Relaxed surfaces of Li2AuGe (F-43m)

Miller indices refer to the conventional cell with roughly a = 6.2 Å. A slab's termination, or an adsorbate's site, needn't be the most stable one. Unless it was free, the lattice is the bulk crystal's, which may come from another functional.

A (111) slab (2 Au, 2 Ge and 4 Li atoms), relaxed in RPBE with the first 4 atoms held:
8
Lattice="4.4631 0 0 -2.2315 3.8651 0 0 0 20.5972" pbc="T T F"
Au 2.232 1.288 8.932
Li 0 0 9.843
Li 0 2.577 10.754
Ge 2.232 1.288 11.665
Li 0 0 7.165
Ge 0 2.577 8.059
Au 0 0 12.391
Li 0 2.577 13.416

A (111) slab (2 Au, 2 Ge and 4 Li atoms), relaxed in RPBE with the first 4 atoms held:
8
Lattice="4.4631 0 0 -2.2315 3.8651 0 0 0 20.5972" pbc="T T F"
Li 0 0 5.915
Ge 0 2.577 6.809
Au 2.232 1.288 7.682
Li 0 0 8.593
Li 0 2.577 9.614
Ge 2.232 1.288 10.96
Au 0 0 11.302
Li 0 2.577 12.387

A (111) slab with CO added as an adsorbate (6 Au, 1 C, 6 Ge, 12 Li and 1 O atoms), relaxed in RPBE with the first 12 atoms held:
26
Lattice="0 7.7303 0 -6.6946 3.8651 0 0 0 20.5972" pbc="T T F"
Li -4.463 2.577 5.931
Li 0 2.577 5.931
Li -2.232 6.442 5.931
Au 0 0 6.956
Au -2.232 3.865 6.956
Au -4.463 7.73 6.956
Ge -2.232 1.288 7.682
Ge -4.463 5.154 7.682
Ge 0 5.154 7.682
Li -4.463 2.577 8.593
Li 0 2.577 8.593
Li -2.232 6.442 8.593
Li -2.158 3.849 9.713
Li -4.459 7.813 9.714
Li -0.051 7.708 9.765
Au -4.451 5.173 10.576
Au -2.223 1.31 11.001
Au -6.683 9.041 11.027
Ge -2.242 6.452 11.347
Ge -4.453 2.629 11.362
Ge -6.659 6.445 11.369
Li -2.243 3.901 12.346
Li -4.446 7.73 12.348
Li -6.674 3.897 12.473
C -5.967 4.63 14.351
O -5.495 5.106 15.283

A (111) slab with CO added as an adsorbate (6 Au, 1 C, 6 Ge, 12 Li and 1 O atoms), relaxed in RPBE with the first 12 atoms held:
26
Lattice="0 7.7303 0 -6.6946 3.8651 0 0 0 20.5972" pbc="T T F"
Li 0 0 5.915
Li -2.232 3.865 5.915
Li -4.463 7.73 5.915
Ge -4.463 2.577 6.809
Ge 0 2.577 6.809
Ge -2.232 6.442 6.809
Au -2.232 1.288 7.682
Au -4.463 5.154 7.682
Au 0 5.154 7.682
Li 0 0 8.593
Li -2.232 3.865 8.593
Li -4.463 7.73 8.593
Li -0.062 2.612 9.636
Li -2.169 6.477 9.636
Li -4.463 10.237 9.704
Ge -4.463 5.155 10.64
Ge -6.693 9.016 11.174
Ge -2.233 9.016 11.174
Au -6.671 3.879 11.27
Au -2.255 3.879 11.27
Au -4.463 7.702 11.279
Li 0 2.578 12.364
Li -2.231 6.443 12.364
Li -4.463 10.302 12.512
C -4.463 2.834 14.668
O -4.463 2.974 15.804

A (111) slab with CO added as an adsorbate (6 Au, 1 C, 6 Ge, 12 Li and 1 O atoms), relaxed in RPBE with the first 12 atoms held:
26
Lattice="0 7.7303 0 -6.6946 3.8651 0 0 0 20.5972" pbc="T T F"
Li 0 0 5.915
Li -2.232 3.865 5.915
Li -4.463 7.73 5.915
Ge -4.463 2.577 6.809
Ge 0 2.577 6.809
Ge -2.232 6.442 6.809
Au -2.232 1.288 7.682
Au -4.463 5.154 7.682
Au 0 5.154 7.682
Li 0 0 8.593
Li -2.232 3.865 8.593
Li -4.463 7.73 8.593
Li -4.46 2.688 9.627
Li -2.324 6.388 9.627
Li -6.596 6.389 9.694
Ge -2.227 1.291 10.676
Ge -6.689 9.022 10.678
Au -6.676 3.876 11.263
Au -2.246 3.88 11.258
Au -4.457 7.72 11.265
Ge -4.46 5.159 11.622
Li -2.163 6.484 12.335
Li -4.46 10.237 12.336
Li -0.081 2.628 12.483
C -6.66 6.519 14.653
O -6.497 6.497 15.787

A (111) slab (6 Au, 6 Ge and 12 Li atoms), relaxed in RPBE with the first 12 atoms held:
24
Lattice="0 7.7303 0 -6.6946 3.8651 0 0 0 20.5972" pbc="T T F"
Li 0 0 5.915
Li -2.232 3.865 5.915
Li -4.463 7.73 5.915
Ge -4.463 2.577 6.809
Ge 0 2.577 6.809
Ge -2.232 6.442 6.809
Au -2.232 1.288 7.682
Au -4.463 5.154 7.682
Au 0 5.154 7.682
Li 0 0 8.593
Li -2.232 3.865 8.593
Li -4.463 7.73 8.593
Li -4.463 2.686 9.632
Li -6.599 6.387 9.634
Li -2.326 6.388 9.632
Ge -2.231 1.29 10.68
Ge 0 5.154 10.681
Au -6.68 3.873 11.271
Au -2.246 3.875 11.274
Au -4.462 7.715 11.271
Ge -4.462 5.154 11.629
Li -0.064 2.615 12.343
Li -2.165 6.481 12.34
Li -4.463 10.231 12.34

A (111) slab (6 Au, 6 Ge and 12 Li atoms), relaxed in RPBE with the first 12 atoms held:
24
Lattice="0 7.7303 0 -6.6946 3.8651 0 0 0 20.5972" pbc="T T F"
Li -4.463 2.577 5.931
Li 0 2.577 5.931
Li -2.232 6.442 5.931
Au 0 0 6.956
Au -2.232 3.865 6.956
Au -4.463 7.73 6.956
Ge -2.232 1.288 7.682
Ge -4.463 5.154 7.682
Ge 0 5.154 7.682
Li -4.463 2.577 8.593
Li 0 2.577 8.593
Li -2.232 6.442 8.593
Li -6.694 3.866 9.745
Li -2.233 3.865 9.745
Li -4.463 7.729 9.745
Au -2.232 1.288 11.027
Au -4.463 5.153 11.03
Au 0 5.153 11.026
Ge -4.463 2.577 11.372
Ge 0 2.577 11.372
Ge -2.232 6.442 11.372
Li -2.231 3.865 12.388
Li -4.463 7.731 12.388
Li -0.001 7.729 12.389
